Relaxed structures from a DFT study of interstitial C in SiC (P63mc)

They can include metastable forms and reference structures, such as a clean host or a free molecule. Learned potentials proposed many of the starting structures, and made any amorphous part.

A periodic cell (C81Si80, net moment 2 μB), relaxed in HSE06:
161
Lattice="-6.1558 10.6622 0 7.6948 -2.6655 -10.0772 -12.3116 -5.3311 0" pbc="T T T"
Si -3.076 -5.344 -10.057
Si -4.619 -2.673 -10.071
Si -1.543 -2.668 -10.069
Si -3.075 0.003 -10.073
Si 0.004 0.006 -10.067
Si 6.149 -0.012 -10.064
Si -7.692 2.662 -10.075
Si -1.536 2.679 -10.063
Si 3.075 5.332 -10.074
C 4.515 -2.61 -8.322
C -6.165 -5.342 -8.174
C -3.083 -5.344 -8.17
C -7.698 -2.668 -8.188
C -4.625 -2.67 -8.184
C -1.554 -2.666 -8.185
C 1.507 -2.654 -8.203
C -9.234 0 -8.179
C -6.156 -0.001 -8.188
C -3.082 0.006 -8.185
C -0.009 0.007 -8.183
C 3.053 0.016 -8.202
C -10.781 2.659 -8.205
C -7.695 2.663 -8.189
C -4.614 2.67 -8.192
C -1.539 2.686 -8.176
C 1.529 2.677 -8.192
C -6.158 5.332 -8.188
C -3.078 5.34 -8.187
C -0.003 5.34 -8.214
Si -0.105 7.164 -7.777
Si -6.162 -3.562 -7.554
Si -3.088 -3.562 -7.554
Si -0.018 -3.551 -7.561
Si -7.693 -0.892 -7.556
Si -4.618 -0.89 -7.558
Si -1.547 -0.887 -7.558
Si 1.524 -0.881 -7.561
Si 4.584 -0.877 -7.58
Si -6.149 1.778 -7.559
Si -3.074 1.786 -7.557
Si -0.004 1.786 -7.555
Si 3.066 1.784 -7.562
Si -7.692 4.437 -7.552
Si -4.615 4.448 -7.56
Si 1.534 4.451 -7.551
Si -3.112 7.126 -7.586
Si -4.628 -6.244 -7.543
Si -9.234 1.775 -7.548
Si -1.529 4.469 -7.546
C -12.79 2.032 -6.05
C -7.756 -6.149 -5.677
C -9.229 -3.56 -5.667
C -6.153 -3.573 -5.662
C -3.092 -3.563 -5.66
C -10.706 -0.981 -5.657
C -7.671 -0.906 -5.665
C -4.611 -0.896 -5.665
C -1.549 -0.89 -5.664
C 1.517 -0.88 -5.664
C -9.1 1.763 -5.654
C -6.103 1.773 -5.665
C -3.06 1.782 -5.663
C 0.002 1.776 -5.659
C -7.68 4.439 -5.657
C -4.603 4.45 -5.667
C -6.198 7.11 -5.667
C -3.195 7.123 -5.681
C -10.765 4.403 -5.641
C -1.506 4.464 -5.642
C -11.785 1.483 -5.318
Si -1.756 8.109 -5.058
Si -6.165 -5.354 -5.039
Si -7.688 -2.68 -5.04
Si -4.625 -2.674 -5.041
Si -1.563 -2.666 -5.042
Si -9.2 -0.021 -5.036
Si -6.143 -0.006 -5.046
Si -3.079 0.002 -5.044
Si -0.016 0.001 -5.04
Si 3.045 0.028 -5.038
Si 1.563 2.618 -5.031
Si -7.614 2.666 -5.031
Si -4.589 2.675 -5.045
Si -1.531 2.667 -5.034
Si -9.226 5.327 -5.033
Si -6.149 5.338 -5.041
Si -3.072 5.353 -5.04
Si -4.688 8.007 -5.04
Si -12.211 -0.197 -4.915
Si -10.536 2.679 -4.914
C -4.623 -2.67 -3.155
C -6.161 -0.003 -3.162
C -3.086 0.001 -3.157
C -0.004 -0.001 -3.151
C -13.845 2.657 -3.182
C -4.607 2.677 -3.161
C -12.311 5.324 -3.152
C -6.15 5.337 -3.152
C -3.075 5.335 -3.151
C -7.7 8 -3.155
C -4.626 8 -3.151
C -9.237 -5.336 -3.148
C -10.769 -2.684 -3.137
C -7.695 -2.673 -3.15
C -12.298 -0.061 -3.06
C -9.229 -0.007 -3.146
C -10.709 2.682 -3.059
C -7.672 2.671 -3.14
C -1.535 2.661 -3.144
C -9.225 5.333 -3.143
Si -10.772 -4.453 -2.511
Si -7.695 -4.449 -2.519
Si -12.307 -1.82 -2.464
Si -9.233 -1.787 -2.512
Si -6.158 -1.779 -2.523
Si -3.087 -1.779 -2.532
Si -13.843 0.876 -2.525
Si -10.757 0.878 -2.488
Si -7.692 0.891 -2.519
Si -4.632 0.899 -2.547
Si -1.544 0.886 -2.526
Si -15.392 3.55 -2.517
Si -12.298 3.55 -2.528
Si -9.192 3.573 -2.466
Si -6.142 3.562 -2.517
Si -3.071 3.555 -2.518
Si -10.771 6.217 -2.52
Si -7.691 6.225 -2.523
Si -4.615 6.224 -2.518
Si -6.162 8.887 -2.52
C -4.656 0.911 -0.674
C -10.77 -4.448 -0.622
C -12.312 -1.8 -0.586
C -9.238 -1.781 -0.616
C -6.161 -1.774 -0.627
C -13.85 0.888 -0.626
C -10.772 0.885 -0.603
C -7.708 0.895 -0.626
C -1.547 0.887 -0.637
C -15.389 3.55 -0.624
C -12.313 3.551 -0.629
C -9.22 3.569 -0.589
C -6.159 3.566 -0.626
C -3.077 3.554 -0.622
C -13.851 6.218 -0.625
C -10.773 6.221 -0.624
C -7.696 6.223 -0.632
C -4.617 6.222 -0.623
C -9.243 8.889 -0.644
C -6.157 8.885 -0.63
Si -3.129 0.025 -0.08
Si -7.696 -2.667 0.001
Si -6.172 0.009 -0.014
Si 0.001 0.001 -0.015
Si -13.849 2.662 0
Si -4.628 2.674 -0.012
Si -12.311 5.33 -0.003
Si -6.159 5.338 -0.001
Si -3.078 5.331 0
Si -10.775 8.001 -0.004
Si -7.699 7.995 -0.022

A periodic cell (C81Si80, charge +1, net moment 1 μB), relaxed in HSE06:
161
Lattice="-6.1558 10.6622 0 7.6948 -2.6655 -10.0772 -12.3116 -5.3311 0" pbc="T T T"
Si -7.699 -2.65 -10.076
Si -6.17 -0.006 -10.067
Si 3.08 0.001 -10.073
Si -4.619 2.665 -10.071
C -9.693 -0.266 -8.58
C -6.157 -5.331 -8.19
C -3.078 -5.325 -8.191
C -4.62 -2.662 -8.185
C -1.543 -2.674 -8.189
C 1.553 -2.656 -8.191
C 4.636 -2.672 -8.187
C -7.704 -2.642 -8.169
C -6.099 0.01 -8.171
C -3.06 0 -8.19
C -0.01 -0.039 -8.193
C 3.089 0 -8.184
C 1.489 2.55 -8.201
C -10.746 2.656 -8.194
C -4.605 2.674 -8.183
C -1.546 2.656 -8.191
C -7.624 2.767 -8.19
C -3.093 5.335 -8.192
C -0.059 5.323 -8.205
C -6.136 5.368 -8.192
C -8.785 0.266 -7.804
Si -4.619 -6.207 -7.559
Si -3.081 -3.554 -7.56
Si 0.014 -3.534 -7.561
Si -1.539 -0.907 -7.56
Si 1.547 -0.89 -7.559
Si 4.622 -0.895 -7.555
Si -0.04 1.713 -7.56
Si -3.077 1.774 -7.555
Si 1.325 4.262 -7.558
Si -1.583 4.433 -7.56
Si -7.661 4.514 -7.557
Si -4.62 4.452 -7.557
Si -3.071 7.11 -7.56
Si -6.152 -3.563 -7.55
Si -4.571 -0.888 -7.548
Si -6.13 1.799 -7.541
Si 3.074 1.764 -7.54
Si -9.139 2.027 -7.469
Si 0.014 7.097 -7.549
Si -7.485 -0.953 -7.388
C -7.69 -6.223 -5.661
C -9.226 -3.555 -5.65
C -6.151 -3.563 -5.656
C -3.082 -3.557 -5.67
C -10.767 -0.902 -5.697
C -4.6 -0.889 -5.654
C -1.536 -0.891 -5.668
C 1.544 -0.886 -5.665
C -12.301 1.773 -5.658
C -3.076 1.776 -5.661
C -0.004 1.774 -5.67
C -10.771 4.441 -5.664
C -4.615 4.444 -5.664
C -1.537 4.44 -5.669
C -7.688 4.456 -5.664
C -6.151 7.114 -5.667
C -3.073 7.108 -5.665
C -7.633 -0.923 -5.554
C -9.222 1.819 -5.615
C -6.152 1.777 -5.647
Si -1.545 -2.67 -5.056
Si -9.216 -0.002 -5.061
Si 0.001 0.002 -5.053
Si -9.23 -5.336 -5.038
Si -6.153 -5.338 -5.034
Si -7.68 -2.697 -4.99
Si -4.613 -2.669 -5.035
Si -6.115 0.006 -4.99
Si -3.066 0.001 -5.034
Si -10.781 2.678 -5.013
Si -7.672 2.688 -5.01
Si -4.608 2.67 -5.033
Si -1.54 2.664 -5.038
Si 1.54 2.652 -5.036
Si -9.233 5.334 -5.039
Si -6.152 5.338 -5.045
Si -3.074 5.331 -5.047
Si 0.001 5.329 -5.041
Si -4.613 8 -5.047
Si -1.536 7.994 -5.039
C -10.775 -2.664 -3.152
C -12.31 -0.001 -3.154
C -9.237 -0.002 -3.165
C -0.003 0.017 -3.175
C -9.238 5.329 -3.151
C -6.164 5.324 -3.162
C -3.071 5.329 -3.163
C -7.715 7.99 -3.175
C -4.626 7.998 -3.15
C -9.233 -5.33 -3.148
C -7.694 -2.678 -3.12
C -4.623 -2.668 -3.15
C -6.141 0.006 -3.12
C -3.075 0.003 -3.147
C -13.852 2.666 -3.148
C -10.779 2.668 -3.134
C -7.692 2.668 -3.136
C -4.612 2.668 -3.145
C -1.54 2.67 -3.149
C -12.313 5.327 -3.145
Si -4.621 6.196 -2.564
Si -6.196 8.907 -2.588
Si -10.774 -4.441 -2.527
Si -7.692 -4.45 -2.505
Si -12.314 -1.776 -2.519
Si -9.236 -1.777 -2.519
Si -6.154 -1.778 -2.509
Si -3.088 -1.776 -2.527
Si -13.852 0.889 -2.522
Si -10.773 0.887 -2.519
Si -7.695 0.886 -2.518
Si -4.606 0.895 -2.503
Si -1.54 0.895 -2.522
Si -6.153 3.549 -2.517
Si -15.388 3.56 -2.531
Si -12.317 3.555 -2.508
Si -9.236 3.555 -2.513
Si -3.077 3.559 -2.516
Si -10.776 6.218 -2.517
Si -7.7 6.218 -2.531
C -4.635 6.182 -0.675
C -6.239 8.927 -0.721
C -10.776 -4.437 -0.63
C -12.315 -1.772 -0.624
C -9.238 -1.777 -0.626
C -6.159 -1.775 -0.621
C -13.857 0.892 -0.623
C -10.776 0.887 -0.624
C -7.7 0.88 -0.626
C -4.611 0.893 -0.614
C -1.542 0.899 -0.624
C -6.162 3.536 -0.629
C -15.421 3.554 -0.613
C -12.328 3.553 -0.613
C -9.239 3.551 -0.623
C -3.082 3.568 -0.616
C -13.851 6.217 -0.617
C -10.778 6.218 -0.623
C -7.702 6.216 -0.631
C -9.254 8.887 -0.633
Si -4.721 7.996 -0.283
Si -10.776 -2.659 -0.004
Si -7.696 -2.659 -0.003
Si -12.314 0.003 0
Si -9.238 -0.003 0
Si -6.154 0.002 -0.001
Si -3.076 0 0
Si -0.003 0.012 -0.02
Si -10.778 2.663 -0.001
Si -7.703 2.651 -0.004
Si -1.543 2.674 -0.003
Si -15.393 5.349 0
Si -9.243 5.326 -0.003
Si -6.177 5.3 -0.018
Si -10.785 7.996 -0.003
Si -7.729 7.996 -0.029

A periodic cell (C81Si80, charge +2), relaxed in HSE06:
161
Lattice="-6.1558 10.6622 0 7.6948 -2.6655 -10.0772 -12.3116 -5.3311 0" pbc="T T T"
Si -7.692 -2.669 -10.074
Si 1.544 -2.663 -10.074
Si 4.617 -2.66 -10.074
Si -9.231 0.001 -10.075
Si -6.165 -0.007 -10.072
Si 3.084 -0.002 -10.073
Si 1.554 2.66 -10.066
Si 0.002 5.347 -10.067
Si -3.106 -0.023 -10.044
Si 0.023 -0.017 -10.046
Si -4.65 2.652 -10.044
Si -3.082 5.359 -10.046
C -6.16 -5.331 -8.191
C -3.073 -5.328 -8.18
C -7.696 -2.666 -8.188
C -4.628 -2.66 -8.201
C -1.528 -2.655 -8.202
C 1.542 -2.664 -8.188
C 4.617 -2.665 -8.187
C -9.233 -0.001 -8.189
C -6.159 -0.002 -8.184
C -3.085 -0.004 -8.172
C 0.007 0 -8.175
C 3.079 0 -8.186
C -10.774 2.663 -8.19
C -7.695 2.653 -8.202
C -4.624 2.662 -8.172
C -1.537 2.666 -8.198
C 1.54 2.668 -8.188
C -6.142 5.335 -8.203
C -3.074 5.337 -8.175
C 0.003 5.33 -8.188
Si -4.632 -6.227 -7.584
Si -6.16 -3.554 -7.564
Si 0.006 -3.551 -7.568
Si -3.077 -3.518 -7.615
Si -7.697 -0.891 -7.556
Si -4.625 -0.89 -7.551
Si -1.535 -0.882 -7.557
Si 1.545 -0.889 -7.551
Si 4.614 -0.889 -7.558
Si -9.235 1.774 -7.564
Si -6.161 1.77 -7.551
Si -3.079 1.776 -7.553
Si 0.004 1.78 -7.555
Si 3.079 1.776 -7.556
Si -7.664 4.425 -7.615
Si -4.609 4.443 -7.557
Si -1.535 4.444 -7.557
Si 1.542 4.444 -7.556
Si -3.075 7.114 -7.55
Si -0.003 7.108 -7.558
C -7.691 -6.22 -5.662
C -9.235 -3.554 -5.662
C -6.157 -3.553 -5.665
C -3.071 -3.497 -5.717
C -10.77 -0.887 -5.664
C -7.695 -0.889 -5.662
C -4.619 -0.891 -5.656
C -1.533 -0.874 -5.667
C 1.541 -0.888 -5.661
C -12.31 1.779 -5.663
C -9.233 1.776 -5.666
C -6.158 1.776 -5.656
C -3.078 1.777 -5.662
C 0.001 1.784 -5.665
C -10.763 4.448 -5.663
C -7.642 4.42 -5.718
C -4.602 4.441 -5.667
C -1.534 4.44 -5.667
C -6.151 7.111 -5.669
C -3.075 7.11 -5.659
Si -9.18 5.362 -5.385
Si -4.63 -2.664 -5.051
Si -1.516 -2.637 -5.062
Si -7.699 2.654 -5.051
Si -6.12 5.337 -5.062
Si -6.166 -5.321 -5.049
Si -7.701 -2.664 -5.042
Si -9.234 -0.005 -5.042
Si -6.158 -0.002 -5.042
Si -3.078 0.002 -5.039
Si 0.007 0.012 -5.044
Si 3.076 0.002 -5.042
Si -10.769 2.651 -5.049
Si -4.615 2.665 -5.039
Si -1.538 2.665 -5.039
Si 1.539 2.668 -5.041
Si -3.065 5.331 -5.044
Si 0.001 5.326 -5.044
Si -4.608 8.002 -5.04
Si -1.538 7.997 -5.04
C -8.788 5.589 -3.533
C -9.26 -5.334 -3.153
C -10.775 -2.661 -3.151
C -12.324 -0.023 -3.155
C -6.152 0.002 -3.154
C 0.001 0.024 -3.155
C -10.821 2.607 -3.153
C -13.859 2.658 -3.15
C -1.547 2.657 -3.151
C -12.386 5.317 -3.153
C -6.083 5.324 -3.162
C -3.057 5.323 -3.156
C -7.665 8.063 -3.162
C -7.699 -2.666 -3.149
C -4.618 -2.68 -3.147
C -9.234 -0.002 -3.149
C -3.084 -0.007 -3.15
C -7.706 2.672 -3.147
C -4.623 2.665 -3.15
C -4.613 7.999 -3.15
C -9.681 5.073 -2.815
Si -10.782 -4.429 -2.519
Si -7.757 -4.439 -2.516
Si -12.322 -1.792 -2.52
Si -9.24 -1.778 -2.52
Si -6.171 -1.76 -2.518
Si -3.078 -1.769 -2.502
Si -10.8 0.831 -2.517
Si -13.846 0.881 -2.519
Si -7.686 0.868 -2.518
Si -4.615 0.89 -2.516
Si -1.546 0.888 -2.518
Si -12.344 3.534 -2.503
Si -3.077 3.55 -2.518
Si -15.391 3.554 -2.519
Si -6.148 3.551 -2.502
Si -4.556 6.225 -2.515
Si -7.426 6.374 -2.479
Si -6.121 8.936 -2.515
Si -9.287 3.275 -2.394
Si -11.041 6.312 -2.393
C -10.776 -4.441 -0.624
C -12.315 -1.782 -0.625
C -9.235 -1.777 -0.625
C -6.154 -1.773 -0.627
C -13.853 0.888 -0.627
C -10.779 0.88 -0.625
C -7.691 0.888 -0.627
C -4.617 0.889 -0.624
C -1.542 0.887 -0.625
C -9.237 3.518 -0.567
C -15.39 3.551 -0.628
C -12.315 3.552 -0.614
C -6.157 3.554 -0.617
C -3.08 3.554 -0.625
C -13.86 6.218 -0.624
C -10.805 6.234 -0.567
C -7.688 6.223 -0.643
C -4.612 6.22 -0.625
C -9.235 8.883 -0.617
C -6.153 8.889 -0.625
Si -10.775 -2.665 -0.008
Si -7.694 -2.662 -0.009
Si -12.324 -0.006 -0.008
Si -9.23 -0.001 -0.009
Si -0.003 0.004 -0.002
Si -1.543 2.663 -0.005
Si -15.399 5.324 -0.008
Si -9.236 5.329 0.001

A periodic cell (C81Si80, charge -2), relaxed in HSE06:
161
Lattice="-6.1558 10.6622 0 7.6948 -2.6655 -10.0772 -12.3116 -5.3311 0" pbc="T T T"
Si -6.164 0.013 -10.068
Si -7.683 2.654 -10.058
Si -4.667 -2.616 -10.01
Si 6.076 0.019 -10.01
C -3.091 -5.322 -8.248
C -7.683 -2.66 -8.205
C -1.538 -2.67 -8.195
C 1.538 -2.666 -8.188
C 4.615 -2.669 -8.187
C -9.231 0.001 -8.191
C -6.152 0.007 -8.175
C -3.078 0.001 -8.185
C -0.006 -0.001 -8.187
C 3.069 -0.016 -8.2
C -10.773 2.665 -8.189
C -7.683 2.663 -8.172
C -4.612 2.664 -8.185
C -1.539 2.667 -8.192
C 1.544 2.662 -8.19
C -6.151 5.328 -8.186
C -3.076 5.33 -8.187
C -0.001 5.331 -8.195
C -6.188 -5.342 -8.141
C -4.618 -2.633 -8.14
Si -4.594 -6.203 -7.585
Si -3.079 -3.584 -7.584
Si -0.003 -3.559 -7.563
Si -7.692 -0.889 -7.557
Si -1.543 -0.897 -7.557
Si 1.535 -0.888 -7.553
Si -9.232 1.783 -7.56
Si -3.076 1.777 -7.556
Si -0.002 1.778 -7.554
Si 3.105 1.761 -7.588
Si -4.621 4.442 -7.556
Si -1.538 4.445 -7.558
Si 1.539 4.448 -7.564
Si -7.731 4.464 -7.595
Si -3.078 7.107 -7.557
Si 0.006 7.112 -7.559
Si -6.149 -3.555 -7.549
Si -4.614 -0.876 -7.528
Si 4.606 -0.899 -7.535
Si -6.156 1.783 -7.547
C -7.693 -6.234 -5.652
C -9.166 -3.587 -5.734
C -6.128 -3.56 -5.662
C -3.063 -3.554 -5.669
C -10.778 -0.888 -5.679
C -7.689 -0.896 -5.661
C -1.535 -0.883 -5.663
C 1.542 -0.882 -5.66
C -12.312 1.77 -5.665
C -9.234 1.768 -5.666
C -6.157 1.774 -5.656
C -3.08 1.781 -5.664
C 0 1.792 -5.661
C -10.766 4.433 -5.668
C -7.695 4.441 -5.675
C -4.619 4.442 -5.66
C -1.548 4.45 -5.667
C -6.15 7.11 -5.664
C -3.08 7.11 -5.661
C -4.609 -0.878 -5.64
Si -10.695 -2.697 -5.119
Si -9.231 5.328 -5.051
Si -9.221 -5.334 -5.017
Si -6.144 -5.342 -5.042
Si -7.664 -2.681 -5.037
Si -4.593 -2.668 -5.038
Si -1.534 -2.662 -5.043
Si -9.239 -0.014 -5.038
Si -6.156 -0.002 -5.028
Si -3.068 0.009 -5.024
Si 0.008 0.016 -5.031
Si -13.846 2.662 -5.032
Si -10.773 2.658 -5.04
Si -7.702 2.666 -5.047
Si -4.626 2.665 -5.036
Si -1.548 2.683 -5.03
Si -6.164 5.33 -5.046
Si -3.085 5.336 -5.032
Si -0.009 5.323 -5.033
Si -4.616 8.005 -5.034
C -10.314 -2.873 -3.392
C -7.554 -2.683 -3.159
C -9.24 -0.016 -3.156
C 0.005 0.023 -3.159
C -12.378 0.051 -3.156
C -7.717 2.658 -3.155
C -4.676 2.667 -3.151
C -1.676 2.705 -3.162
C -12.286 5.317 -3.15
C -9.228 5.323 -3.153
C -6.169 5.332 -3.153
C -7.675 8.004 -3.151
C -9.189 -5.397 -3.139
C -4.558 -2.665 -3.148
C -6.151 -0.003 -3.142
C -3.061 0.019 -3.137
C -10.778 2.639 -3.147
C -13.85 2.668 -3.15
C -3.108 5.349 -3.142
C -4.616 8.005 -3.146
Si -9.111 -1.812 -2.563
Si -7.676 -4.459 -2.523
Si -10.743 -4.438 -2.514
Si -6.089 -1.787 -2.517
Si -3.046 -1.763 -2.52
Si -10.795 0.843 -2.507
Si -13.88 0.929 -2.515
Si -7.707 0.878 -2.52
Si -4.618 0.891 -2.519
Si -1.511 0.945 -2.504
Si -15.37 3.545 -2.512
Si -12.307 3.543 -2.521
Si -9.249 3.542 -2.523
Si -6.194 3.553 -2.521
Si -3.169 3.566 -2.517
Si -10.758 6.218 -2.523
Si -7.698 6.225 -2.523
Si -4.638 6.234 -2.518
Si -6.145 8.911 -2.523
Si -12.637 -1.619 -2.354
C -11.23 -2.562 -2.286
C -9.155 -1.774 -0.659
C -10.73 -4.532 -0.605
C -6.127 -1.78 -0.621
C -13.876 0.928 -0.62
C -10.789 0.869 -0.611
C -7.697 0.891 -0.625
C -4.619 0.888 -0.626
C -1.533 0.915 -0.608
C -15.382 3.546 -0.616
C -9.246 3.549 -0.624
C -12.31 3.551 -0.621
C -6.185 3.556 -0.626
C -3.146 3.561 -0.62
C -13.837 6.212 -0.618
C -10.766 6.22 -0.625
C -7.701 6.22 -0.626
C -4.633 6.227 -0.624
C -9.221 8.892 -0.624
C -6.16 8.887 -0.627
C -12.531 -1.657 -0.467
Si -10.855 -2.635 -0.409
Si -12.287 -5.32 -0.003
Si -7.682 -2.669 0
Si -9.233 -0.031 -0.013
Si -6.156 -0.005 -0.004
Si -3.068 0.009 -0.003
Si -16.929 2.676 -0.004
Si -10.779 2.651 0
Si -7.71 2.661 0
Si -4.651 2.661 -0.003
Si -12.307 5.33 -0.002
Si -9.236 5.328 -0.003
Si -6.164 5.333 -0.001
Si -3.088 5.342 -0.008
Si -10.758 7.999 0
Si -7.689 8.001 -0.005

A periodic cell (C81Si80, charge -1, net moment 1 μB), relaxed in HSE06:
161
Lattice="-6.1558 10.6622 0 7.6948 -2.6655 -10.0772 -12.3116 -5.3311 0" pbc="T T T"
Si 4.617 -2.668 -10.073
Si -0.004 0.006 -10.076
Si -3.072 5.33 -10.076
Si -4.642 -2.642 -10.032
Si 6.105 0.001 -10.025
Si -7.685 2.632 -10.032
Si 1.516 7.95 -10.026
C -3.081 -5.333 -8.269
C -6.18 -5.343 -8.154
C -7.68 -2.66 -8.208
C -1.536 -2.665 -8.196
C 1.539 -2.665 -8.189
C 4.61 -2.671 -8.179
C -4.614 -2.647 -8.16
C -9.221 0.01 -8.207
C -6.149 0.004 -8.184
C -3.078 0.001 -8.188
C -0.003 0.003 -8.186
C 3.072 -0.012 -8.201
C -10.795 2.649 -8.155
C -7.676 2.66 -8.16
C -4.614 2.665 -8.186
C -1.539 2.663 -8.187
C 1.545 2.67 -8.194
C -6.154 5.334 -8.195
C -3.078 5.328 -8.185
C -0.013 5.33 -8.2
Si -4.597 -6.209 -7.585
Si -6.147 -3.556 -7.558
Si -3.076 -3.587 -7.594
Si -0.002 -3.555 -7.565
Si -7.689 -0.885 -7.565
Si -1.543 -0.893 -7.56
Si 1.536 -0.888 -7.558
Si -9.231 1.786 -7.558
Si -3.077 1.775 -7.556
Si 0.001 1.778 -7.556
Si 3.104 1.768 -7.598
Si -4.622 4.443 -7.56
Si -1.54 4.439 -7.555
Si -7.721 4.462 -7.593
Si 1.544 4.47 -7.597
Si -3.082 7.105 -7.555
Si -4.613 -0.884 -7.542
Si 4.605 -0.896 -7.538
Si -6.15 1.778 -7.543
Si -0.012 7.1 -7.538
C -9.18 -3.568 -5.735
C -6.137 -3.556 -5.67
C -3.07 -3.559 -5.681
C -7.686 -0.884 -5.667
C -4.612 -0.883 -5.652
C -1.539 -0.888 -5.666
C 1.539 -0.886 -5.662
C -10.758 -0.835 -5.734
C -9.226 1.795 -5.67
C -6.15 1.778 -5.654
C -3.075 1.776 -5.663
C -10.774 4.441 -5.671
C -4.616 4.443 -5.663
C -1.538 4.44 -5.66
C -7.693 4.453 -5.678
C -6.151 7.112 -5.667
C -3.08 7.106 -5.659
C -7.707 -6.222 -5.645
C -12.32 1.766 -5.645
C 0.017 1.786 -5.648
Si 1.61 2.706 -5.193
Si -7.665 -2.667 -5.053
Si -9.22 0.027 -5.053
Si -9.235 5.329 -5.052
Si -9.244 -5.314 -5.033
Si -6.155 -5.333 -5.043
Si -4.599 -2.67 -5.048
Si -1.541 -2.672 -5.049
Si -12.303 -0.018 -5.033
Si -6.149 0.004 -5.032
Si -3.074 0.001 -5.033
Si 0.002 -0.005 -5.032
Si -10.775 2.666 -5.043
Si -7.69 2.684 -5.048
Si -4.617 2.666 -5.036
Si -1.54 2.669 -5.03
Si -6.159 5.335 -5.047
Si -3.078 5.329 -5.036
Si -4.617 7.999 -5.037
Si -1.542 7.994 -5.032
C -10.349 -2.42 -3.466
C -7.571 -2.663 -3.167
C -4.576 -2.672 -3.156
C -0.055 -0.082 -3.156
C -9.17 0.106 -3.167
C -10.782 2.655 -3.15
C -7.687 2.705 -3.157
C -1.637 2.657 -3.154
C -9.244 5.319 -3.156
C -6.154 5.342 -3.154
C -7.705 7.964 -3.158
C -9.265 -5.305 -3.136
C -12.307 -0.042 -3.136
C -6.142 0.009 -3.145
C -3.08 -0.006 -3.144
C -13.852 2.665 -3.148
C -4.649 2.668 -3.15
C -12.321 5.33 -3.15
C -3.081 5.332 -3.145
C -4.614 7.997 -3.147
Si -9.013 -1.65 -2.569
Si -7.702 -4.426 -2.511
Si -6.088 -1.774 -2.519
Si -3.063 -1.784 -2.522
Si -13.846 0.889 -2.515
Si -10.764 0.872 -2.511
Si -7.659 0.947 -2.519
Si -4.613 0.891 -2.519
Si -1.546 0.882 -2.506
Si -9.244 3.549 -2.523
Si -15.385 3.56 -2.515
Si -12.312 3.554 -2.52
Si -6.165 3.573 -2.521
Si -3.132 3.552 -2.516
Si -10.774 6.217 -2.523
Si -7.708 6.202 -2.525
Si -4.616 6.225 -2.521
Si -6.183 8.836 -2.52
Si -10.875 -4.633 -2.373
C -11.128 -2.872 -2.358
Si -12.527 -1.772 -2.372
C -9.167 -1.739 -0.681
C -6.135 -1.777 -0.625
C -13.856 0.905 -0.625
C -10.779 0.879 -0.616
C -7.684 0.907 -0.624
C -4.615 0.887 -0.626
C -1.538 0.888 -0.606
C -15.378 3.542 -0.625
C -9.242 3.549 -0.625
C -12.312 3.555 -0.624
C -6.167 3.559 -0.626
C -3.115 3.552 -0.621
C -13.859 6.22 -0.615
C -10.775 6.218 -0.624
C -7.706 6.206 -0.628
C -4.621 6.219 -0.628
C -9.232 8.883 -0.627
C -6.177 8.852 -0.623
C -10.784 -4.603 -0.507
C -12.456 -1.707 -0.507
Si -10.806 -2.685 -0.358
Si -7.691 -2.656 -0.007
Si -9.224 -0.002 -0.007
Si -6.153 0.001 -0.002
Si -13.85 2.666 0.001
Si -10.777 2.658 -0.001
Si -4.636 2.661 -0.005
Si -12.316 5.333 -0.001
Si -9.241 5.323 -0.002
Si -6.16 5.332 -0.005
Si -3.077 5.333 -0.011
Si -7.708 7.981 -0.005
Si -4.614 7.998 -0.012
